Relaxed structures: Cu3AgTiTe4

Biaxial strain was applied to Cu3AgTiTe4 in the (001) plane. Positive strain is tensile. Indices refer to the conventional cell of the ordered crystal (I222). On the tetragonal axes of the simpler crystal in which Ag and Cu aren't told apart, (001) is of the type {001}. The atoms and the rest of the lattice relaxed, so that the only stress is the imposed one.

Cu3AgTiTe4 (I222), relaxed in r2SCAN (VASP):
{"group": "I222", "cell": {"a": 5.997, "b": 6.235, "c": 12.011}, "sites": [["Ag", "2d", 0, 0.5, 0], ["Cu", "2b", 0, 0.5, 0.5], ["Cu", "4i", 0, 0, 0.2415], ["Te", "8k", 0.2351, 0.2635, 0.3696], ["Ti", "2a", 0, 0, 0]]}

Cu3AgTiTe4 (I222), -0.8% biaxial strain in the (001) plane, relaxed in r2SCAN (VASP):
{"group": "I222", "cell": {"a": 5.95, "b": 6.185, "c": 12.111}, "sites": [["Ag", "2d", 0, 0.5, 0], ["Cu", "2b", 0, 0.5, 0.5], ["Cu", "4i", 0, 0, 0.2408], ["Te", "8k", 0.2342, 0.2625, 0.3697], ["Ti", "2a", 0, 0, 0]]}

Cu3AgTiTe4 (I222), -0.8% biaxial strain in the (001) plane, relaxed in PBEsol (VASP):
{"group": "I222", "cell": {"a": 5.874, "b": 6.079, "c": 12.023}, "sites": [["Ag", "2d", 0, 0.5, 0], ["Cu", "2b", 0, 0.5, 0.5], ["Cu", "4i", 0, 0, 0.2395], ["Te", "8k", 0.2317, 0.2589, 0.3693], ["Ti", "2a", 0, 0, 0]]}

Cu3AgTiTe4 (I222), -1.6% biaxial strain in the (001) plane, relaxed in r2SCAN (VASP):
{"group": "I222", "cell": {"a": 5.902, "b": 6.135, "c": 12.213}, "sites": [["Ag", "2d", 0, 0.5, 0], ["Cu", "2b", 0, 0.5, 0.5], ["Cu", "4i", 0, 0, 0.24], ["Te", "8k", 0.2332, 0.2614, 0.3698], ["Ti", "2a", 0, 0, 0]]}

Cu3AgTiTe4 (I222), -1.6% biaxial strain in the (001) plane, relaxed in PBEsol (VASP):
{"group": "I222", "cell": {"a": 5.827, "b": 6.029, "c": 12.128}, "sites": [["Ag", "2d", 0, 0.5, 0], ["Cu", "2b", 0, 0.5, 0.5], ["Cu", "4i", 0, 0, 0.2387], ["Te", "8k", 0.2307, 0.2578, 0.3694], ["Ti", "2a", 0, 0, 0]]}

Cu3AgTiTe4 (I222), -2.4% biaxial strain in the (001) plane, relaxed in r2SCAN (VASP):
{"group": "I222", "cell": {"a": 5.854, "b": 6.085, "c": 12.317}, "sites": [["Ag", "2d", 0, 0.5, 0], ["Cu", "2b", 0, 0.5, 0.5], ["Cu", "4i", 0, 0, 0.2393], ["Te", "8k", 0.2322, 0.2603, 0.3698], ["Ti", "2a", 0, 0, 0]]}

Cu3AgTiTe4 (I222), -2.4% biaxial strain in the (001) plane, relaxed in PBEsol (VASP):
{"group": "I222", "cell": {"a": 5.78, "b": 5.98, "c": 12.233}, "sites": [["Ag", "2d", 0, 0.5, 0], ["Cu", "2b", 0, 0.5, 0.5], ["Cu", "4i", 0, 0, 0.2379], ["Te", "8k", 0.2296, 0.2568, 0.3694], ["Ti", "2a", 0, 0, 0]]}

Cu3AgTiTe4 (I222), -2.4% biaxial strain in the (001) plane, other dimensions held, relaxed in r2SCAN (VASP):
{"group": "I222", "cell": {"a": 5.854, "b": 6.085, "c": 12.014}, "sites": [["Ag", "2d", 0, 0.5, 0], ["Cu", "2b", 0, 0.5, 0.5], ["Cu", "4i", 0, 0, 0.2407], ["Te", "8k", 0.2316, 0.26, 0.3689], ["Ti", "2a", 0, 0, 0]]}

Cu3AgTiTe4 (I222), -2.4% biaxial strain in the (001) plane, other dimensions held, relaxed in PBEsol (VASP):
{"group": "I222", "cell": {"a": 5.78, "b": 5.98, "c": 11.92}, "sites": [["Ag", "2d", 0, 0.5, 0], ["Cu", "2b", 0, 0.5, 0.5], ["Cu", "4i", 0, 0, 0.2389], ["Te", "8k", 0.229, 0.2565, 0.3686], ["Ti", "2a", 0, 0, 0]]}
